Relaxed structures: Fm-3m PbTe(100) on Ia-3 In2O3(100)

5 cells of PbTe(100) on 1 of In2O3(100), with [031] along [001]; the film is strained by −1.4% and −1.4% in the plane and +0.3% along its normal. The learned potential PET-MAD placed the film on the substrate, for up to three pairs of terminations. DFT then relaxed up to 6 Å on each side of the interface, with the rest of the substrate held and the rest of the film rigid, and the same atoms of each slab alone.

The interface (64 In, 96 O, 35 Pb and 35 Te atoms), relaxed in r2SCAN+rVV10:
230
Lattice="10.1503 0 0 0 10.1503 0 0 0 57.6" pbc="T T F"
O 9.063 6.175 7.112
In 9.81 7.582 8.321
In 8.007 5.124 8.53
In 4.911 7.549 8.639
O 1.586 8.314 8.764
In 2.464 0.05 8.853
O 6.762 7.004 8.873
O 3.758 1.6 9.217
O 9.254 3.575 9.327
O 6.848 0.972 9.412
O 3.711 6.112 9.418
O 8.887 9.05 9.409
O 6.502 4.15 9.601
O 4.015 9.008 9.719
O 1.096 1.173 9.862
O 9.12 6.37 9.991
In 7.719 2.528 10.438
In 5.231 0.528 10.553
In 2.558 7.486 10.666
In 7.685 7.775 10.716
In 2.567 2.405 10.784
In 5.186 5.231 10.752
In 10.078 9.917 10.837
In 10.044 4.728 10.864
O 6.163 8.992 11.634
O 9.011 1.278 11.726
O 3.969 3.799 11.655
O 1.167 6.225 11.674
O 1.588 8.976 11.919
O 3.58 1.018 12.034
O 1.238 3.496 12.027
O 6.661 6.248 11.971
O 6.303 1.668 12.094
O 8.538 3.937 12.097
O 3.912 6.586 12.119
O 8.939 8.676 12.251
In 7.537 0.091 12.897
In 2.576 5.068 12.906
In 0.34 7.61 13.235
In 5.429 7.638 13.203
In 4.767 2.494 13.254
In 9.784 2.545 13.252
In 7.593 5.089 13.57
In 2.547 10.12 13.559
O 1.201 1.568 14.333
O 6.276 3.507 14.333
O 8.949 6.643 14.333
O 3.874 8.582 14.333
O 8.582 1.111 14.423
O 3.507 3.964 14.423
O 1.568 6.186 14.423
O 6.643 9.04 14.423
O 3.964 1.201 14.79
O 9.04 3.874 14.79
O 6.186 6.276 14.79
O 1.111 8.949 14.79
In 0 0.34 15.76
In 2.538 2.538 15.76
In 7.613 2.538 15.76
In 5.075 4.735 15.76
In 0 5.415 15.76
In 2.538 7.613 15.76
In 7.613 7.613 15.76
In 5.075 9.81 15.76
O 6.186 1.201 16.729
O 1.111 3.874 16.729
O 3.964 6.276 16.729
O 9.04 8.949 16.729
O 1.568 1.111 17.096
O 6.643 3.964 17.096
O 8.582 6.186 17.096
O 3.507 9.04 17.096
O 8.949 1.568 17.186
O 3.874 3.507 17.186
O 1.201 6.643 17.186
O 6.276 8.582 17.186
In 7.613 0 17.957
In 2.538 5.075 17.957
In 0.34 2.538 18.297
In 5.415 2.538 18.297
In 4.735 7.613 18.297
In 9.81 7.613 18.297
In 2.538 0 18.637
In 7.613 5.075 18.637
O 3.874 1.568 19.408
O 8.949 3.507 19.408
O 6.276 6.643 19.408
O 1.201 8.582 19.408
O 6.643 1.111 19.498
O 1.568 3.964 19.498
O 3.507 6.186 19.498
O 8.582 9.04 19.498
O 1.111 1.201 19.865
O 6.186 3.874 19.865
O 9.04 6.276 19.865
O 3.964 8.949 19.865
In 5.075 0.34 20.835
In 2.538 2.538 20.835
In 7.613 2.538 20.835
In 0 4.735 20.835
In 5.075 5.415 20.835
In 2.538 7.613 20.835
In 7.613 7.613 20.835
In 0 9.81 20.835
O 9.04 1.201 21.804
O 3.964 3.874 21.804
O 1.111 6.276 21.804
O 6.186 8.949 21.804
O 3.507 1.111 22.171
O 8.582 3.964 22.171
O 6.643 6.186 22.171
O 1.568 9.04 22.171
O 6.276 1.568 22.262
O 1.201 3.507 22.262
O 3.874 6.643 22.262
O 8.949 8.582 22.262
In 7.612 0.033 23.026
In 2.558 5.068 23.018
In 4.736 2.527 23.368
In 9.813 2.531 23.38
In 0.349 7.639 23.368
In 5.396 7.635 23.358
In 7.581 5.077 23.71
In 2.56 10.119 23.714
O 1.198 1.515 24.461
O 6.267 3.516 24.46
O 3.513 3.931 24.547
O 1.593 6.233 24.507
O 3.856 8.554 24.48
O 6.598 9.115 24.525
O 8.572 1.139 24.624
O 8.941 6.676 24.631
O 4.023 1.153 24.926
O 9.002 3.91 24.914
O 6.207 6.316 24.924
O 1.079 8.948 24.937
In 0.109 5.377 25.738
In 7.575 7.766 25.835
In 2.577 2.437 25.859
In 7.577 2.585 25.935
In 5.061 4.784 25.887
In 0.011 0.332 25.951
In 2.516 7.656 25.962
In 5.033 9.734 25.998
O 1.126 3.809 26.625
O 3.778 6.174 26.783
O 9.017 8.978 26.952
O 6.134 1.228 27.059
O 6.641 4.058 27.185
O 3.372 9.151 27.16
O 1.549 1.103 27.304
O 3.813 3.411 27.315
O 0.952 6.637 27.263
O 6.311 8.545 27.267
O 8.87 1.653 27.42
In 2.471 5.078 27.888
In 7.556 10.076 28.078
In 0.396 2.54 28.319
In 5.486 2.785 28.364
Pb 3.132 0.075 29.003
Pb 0.023 7.811 28.98
O 1.197 4.231 29.199
Te 2.683 7.463 30.547
Te 6.487 9.985 30.62
Te 4.779 3.705 30.849
Pb 5.862 6.784 30.754
Te 0.521 1.251 30.906
Te 8.838 5.707 30.886
Pb 7.885 2.658 31.177
Pb 1.627 4.249 31.337
Te 5.681 6.787 33.912
Pb 2.607 7.847 33.853
Pb 8.779 5.891 34.075
Te 3.699 0.684 34.159
Te 7.757 2.735 34.191
Te 9.763 8.852 34.197
Pb 6.745 9.81 34.194
Pb 0.715 1.653 34.263
Pb 4.681 3.667 34.272
Te 1.648 4.821 34.447
Pb 3.681 0.69 37.42
Te 0.636 1.705 37.42
Pb 7.741 2.72 37.42
Te 4.696 3.735 37.42
Pb 1.651 4.75 37.42
Te 8.756 5.765 37.42
Pb 5.711 6.78 37.42
Te 2.666 7.795 37.42
Pb 9.771 8.81 37.42
Te 6.726 9.825 37.42
Te 3.681 0.69 40.685
Pb 0.636 1.705 40.685
Te 7.741 2.72 40.685
Pb 4.696 3.735 40.685
Te 1.651 4.75 40.685
Pb 8.756 5.765 40.685
Te 5.711 6.78 40.685
Pb 2.666 7.795 40.685
Te 9.771 8.81 40.685
Pb 6.726 9.825 40.685
Pb 3.681 0.69 43.949
Te 0.636 1.705 43.949
Pb 7.741 2.72 43.949
Te 4.696 3.735 43.949
Pb 1.651 4.75 43.949
Te 8.756 5.765 43.949
Pb 5.711 6.78 43.949
Te 2.666 7.795 43.949
Pb 9.771 8.81 43.949
Te 6.726 9.825 43.949
Te 3.684 0.685 47.23
Te 7.744 2.715 47.23
Te 1.653 4.745 47.23
Te 5.713 6.775 47.23
Te 9.774 8.805 47.23
Pb 0.641 1.702 47.341
Pb 4.701 3.732 47.341
Pb 8.761 5.762 47.341
Pb 2.671 7.792 47.341
Pb 6.731 9.822 47.341
Pb 3.685 0.693 50.312
Pb 7.745 2.723 50.312
Pb 1.655 4.753 50.312
Pb 5.715 6.783 50.312
Pb 9.775 8.813 50.312
Te 0.636 1.705 50.476
Te 4.697 3.735 50.476
Te 8.757 5.765 50.476
Te 2.667 7.795 50.476
Te 6.727 9.825 50.476

The strained slab of Fm-3m PbTe(100) alone (35 Pb and 35 Te atoms), relaxed in r2SCAN+rVV10:
70
Lattice="10.1503 0 0 0 10.1503 0 0 0 33.6" pbc="T T F"
Te 0.642 1.723 7.012
Te 4.699 3.754 7.014
Te 8.76 5.786 7.014
Te 2.672 7.812 7.013
Te 6.732 9.846 7.008
Pb 3.688 0.715 7.174
Pb 7.747 2.747 7.175
Pb 1.656 4.776 7.177
Pb 5.717 6.807 7.174
Pb 9.778 8.837 7.173
Pb 0.641 1.723 10.152
Pb 4.7 3.753 10.151
Pb 8.766 5.784 10.152
Pb 2.675 7.807 10.151
Pb 6.735 9.845 10.15
Te 3.684 0.701 10.258
Te 7.743 2.742 10.258
Te 1.656 4.763 10.257
Te 5.72 6.799 10.258
Te 9.78 8.826 10.257
Pb 3.684 0.711 13.536
Te 0.638 1.726 13.536
Pb 7.744 2.741 13.536
Te 4.699 3.756 13.536
Pb 1.653 4.771 13.536
Te 8.759 5.786 13.536
Pb 5.713 6.801 13.536
Te 2.668 7.816 13.536
Pb 9.774 8.831 13.536
Te 6.729 9.846 13.536
Te 3.684 0.711 16.8
Pb 0.638 1.726 16.8
Te 7.744 2.741 16.8
Pb 4.699 3.756 16.8
Te 1.653 4.771 16.8
Pb 8.759 5.786 16.8
Te 5.713 6.801 16.8
Pb 2.668 7.816 16.8
Te 9.774 8.831 16.8
Pb 6.729 9.846 16.8
Pb 3.684 0.711 20.065
Te 0.638 1.726 20.065
Pb 7.744 2.741 20.065
Te 4.699 3.756 20.065
Pb 1.653 4.771 20.065
Te 8.759 5.786 20.065
Pb 5.713 6.801 20.065
Te 2.668 7.816 20.065
Pb 9.774 8.831 20.065
Te 6.729 9.846 20.065
Te 3.686 0.706 23.346
Te 7.746 2.736 23.346
Te 1.656 4.767 23.346
Te 5.716 6.797 23.346
Te 9.777 8.827 23.346
Pb 0.643 1.723 23.456
Pb 4.704 3.753 23.456
Pb 8.764 5.783 23.456
Pb 2.674 7.813 23.456
Pb 6.734 9.843 23.456
Pb 3.688 0.714 26.427
Pb 7.748 2.744 26.427
Pb 1.658 4.774 26.427
Pb 5.718 6.804 26.427
Pb 9.778 8.834 26.427
Te 0.639 1.726 26.591
Te 4.699 3.756 26.591
Te 8.76 5.786 26.591
Te 2.669 7.816 26.591
Te 6.729 9.847 26.591

The interface (64 In, 96 O, 35 Pb and 35 Te atoms), relaxed in r2SCAN+rVV10:
230
Lattice="10.1503 0 0 0 10.1503 0 0 0 57.6" pbc="T T F"
O 6.409 3.886 6.824
O 8.836 6.259 6.823
In 5.575 2.577 8.032
In 9.663 7.572 8.033
In 7.619 5.078 8.055
In 2.544 0 8.585
O 3.721 1.761 8.726
O 1.368 8.387 8.723
O 6.556 1.081 9.091
O 8.963 3.626 9.066
O 6.267 6.527 9.063
O 8.681 9.07 9.087
O 1.162 1.143 9.571
O 3.92 9.009 9.576
O 6.185 3.774 9.674
O 9.039 6.376 9.671
In 7.704 2.471 10.336
In 7.526 7.684 10.334
In 5.189 0.315 10.438
In 10.041 9.839 10.437
In 2.545 2.448 10.487
In 9.93 4.764 10.519
In 5.3 5.39 10.516
In 2.536 7.704 10.488
O 9.044 1.218 11.437
O 3.901 3.886 11.351
O 1.177 6.267 11.353
O 6.186 8.935 11.438
O 3.561 1.08 11.743
O 1.169 3.529 11.691
O 3.909 6.622 11.691
O 1.516 9.072 11.743
O 6.309 1.545 11.895
O 8.54 3.906 11.87
O 6.691 6.246 11.869
O 8.921 8.608 11.894
In 2.538 5.075 12.599
In 7.613 0.001 12.654
In 4.769 2.532 12.957
In 9.796 2.534 12.974
In 0.306 7.62 12.958
In 5.43 7.617 12.973
In 2.538 0 13.317
In 7.613 5.076 13.347
O 1.201 1.568 14.075
O 6.276 3.507 14.075
O 8.949 6.643 14.075
O 3.874 8.582 14.075
O 8.582 1.111 14.165
O 3.507 3.964 14.165
O 1.568 6.186 14.165
O 6.643 9.04 14.165
O 3.964 1.201 14.532
O 9.04 3.874 14.532
O 6.186 6.276 14.532
O 1.111 8.949 14.532
In 0 0.34 15.502
In 2.538 2.538 15.502
In 7.613 2.538 15.502
In 5.075 4.735 15.502
In 0 5.415 15.502
In 2.538 7.613 15.502
In 7.613 7.613 15.502
In 5.075 9.81 15.502
O 6.186 1.201 16.472
O 1.111 3.874 16.472
O 3.964 6.276 16.472
O 9.04 8.949 16.472
O 1.568 1.111 16.839
O 6.643 3.964 16.839
O 8.582 6.186 16.839
O 3.507 9.04 16.839
O 8.949 1.568 16.929
O 3.874 3.507 16.929
O 1.201 6.643 16.929
O 6.276 8.582 16.929
In 7.613 0 17.699
In 2.538 5.075 17.699
In 0.34 2.538 18.04
In 5.415 2.538 18.04
In 4.735 7.613 18.04
In 9.81 7.613 18.04
In 2.538 0 18.38
In 7.613 5.075 18.38
O 6.643 1.111 19.24
O 3.874 1.568 19.15
O 8.949 3.507 19.15
O 1.568 3.964 19.24
O 3.507 6.186 19.24
O 6.276 6.643 19.15
O 1.201 8.582 19.15
O 8.582 9.04 19.24
O 1.111 1.201 19.608
O 6.186 3.874 19.608
O 9.04 6.276 19.608
O 3.964 8.949 19.608
In 5.075 0.34 20.577
In 2.538 2.538 20.577
In 7.613 2.538 20.577
In 0 4.735 20.577
In 5.075 5.415 20.577
In 2.538 7.613 20.577
In 7.613 7.613 20.577
In 0 9.81 20.577
O 9.04 1.201 21.547
O 3.964 3.874 21.547
O 1.111 6.276 21.547
O 6.186 8.949 21.547
O 3.507 1.111 21.914
O 8.582 3.964 21.914
O 6.643 6.186 21.914
O 1.568 9.04 21.914
O 6.276 1.568 22.004
O 1.201 3.507 22.004
O 3.874 6.643 22.004
O 8.949 8.582 22.004
In 2.537 5.075 22.736
In 7.607 10.14 22.75
In 4.722 2.525 23.106
In 9.844 2.525 23.122
In 0.353 7.628 23.113
In 5.378 7.623 23.136
In 2.549 10.143 23.449
In 7.614 5.078 23.486
O 1.243 1.553 24.203
O 3.473 3.912 24.223
O 1.611 6.239 24.222
O 3.846 8.592 24.232
O 8.627 1.075 24.254
O 6.58 9.063 24.31
O 6.237 3.514 24.386
O 8.968 6.64 24.373
O 1.091 8.959 24.648
O 4.025 1.185 24.657
O 8.976 3.885 24.711
O 6.242 6.26 24.74
In 7.561 2.354 25.54
In 0.184 5.367 25.526
In 4.87 4.783 25.561
In 7.623 7.757 25.6
In 0.066 0.343 25.665
In 2.66 2.43 25.73
In 5.018 9.81 25.726
In 2.434 7.71 25.75
O 1.173 3.79 26.418
O 3.921 6.362 26.473
O 8.953 9.055 26.526
O 6.324 1.031 26.626
O 1.553 1.071 27
O 8.904 1.755 27.023
O 3.914 3.603 27.012
O 1.124 6.547 26.983
O 3.57 9.046 27.038
O 6.436 8.346 27.299
In 2.477 5.062 27.783
In 7.709 10.134 27.802
In 0.427 2.489 27.984
In 4.636 7.618 28.093
O 1.022 4.075 29.097
O 3.744 6.09 29.135
Te 9.07 0.678 30.207
Te 5.123 8.9 30.903
Te 7.201 4.843 31.02
Pb 2.194 9.895 31.098
Te 3.179 2.745 31.236
Pb 0.225 3.98 31.156
Pb 6.14 1.845 31.264
Pb 4.145 5.787 31.26
Te 1.066 6.903 31.267
Pb 8.248 7.773 31.283
Pb 7.2 4.83 34.255
Te 2.104 9.909 34.289
Te 6.202 1.766 34.374
Pb 3.12 2.813 34.352
Pb 1.126 6.843 34.377
Te 8.19 7.907 34.379
Pb 5.13 8.838 34.434
Pb 9.242 0.818 34.581
Te 0.081 3.816 34.563
Te 4.153 5.847 34.611
Te 9.224 0.778 37.7
Pb 6.179 1.793 37.7
Te 3.134 2.808 37.7
Pb 0.089 3.823 37.7
Te 7.194 4.838 37.7
Pb 4.149 5.853 37.7
Te 1.104 6.868 37.7
Pb 8.209 7.883 37.7
Te 5.164 8.898 37.7
Pb 2.119 9.913 37.7
Pb 9.224 0.778 40.964
Te 6.179 1.793 40.964
Pb 3.134 2.808 40.964
Te 0.089 3.823 40.964
Pb 7.194 4.838 40.964
Te 4.149 5.853 40.964
Pb 1.104 6.868 40.964
Te 8.209 7.883 40.964
Pb 5.164 8.898 40.964
Te 2.119 9.913 40.964
Te 9.224 0.778 44.229
Pb 6.179 1.793 44.229
Te 3.134 2.808 44.229
Pb 0.089 3.823 44.229
Te 7.194 4.838 44.229
Pb 4.149 5.853 44.229
Te 1.104 6.868 44.229
Pb 8.209 7.883 44.229
Te 5.164 8.898 44.229
Pb 2.119 9.913 44.229
Te 6.182 1.788 47.51
Te 0.092 3.818 47.51
Te 4.152 5.848 47.51
Te 8.212 7.878 47.51
Te 2.122 9.908 47.51
Pb 9.229 0.774 47.62
Pb 3.139 2.804 47.62
Pb 7.199 4.835 47.62
Pb 1.109 6.864 47.62
Pb 5.169 8.895 47.62
Pb 6.183 1.796 50.591
Pb 0.093 3.826 50.591
Pb 4.153 5.856 50.591
Pb 8.213 7.886 50.591
Pb 2.123 9.916 50.591
Te 9.225 0.778 50.755
Te 3.135 2.808 50.755
Te 7.195 4.838 50.755
Te 1.105 6.868 50.755
Te 5.165 8.898 50.755
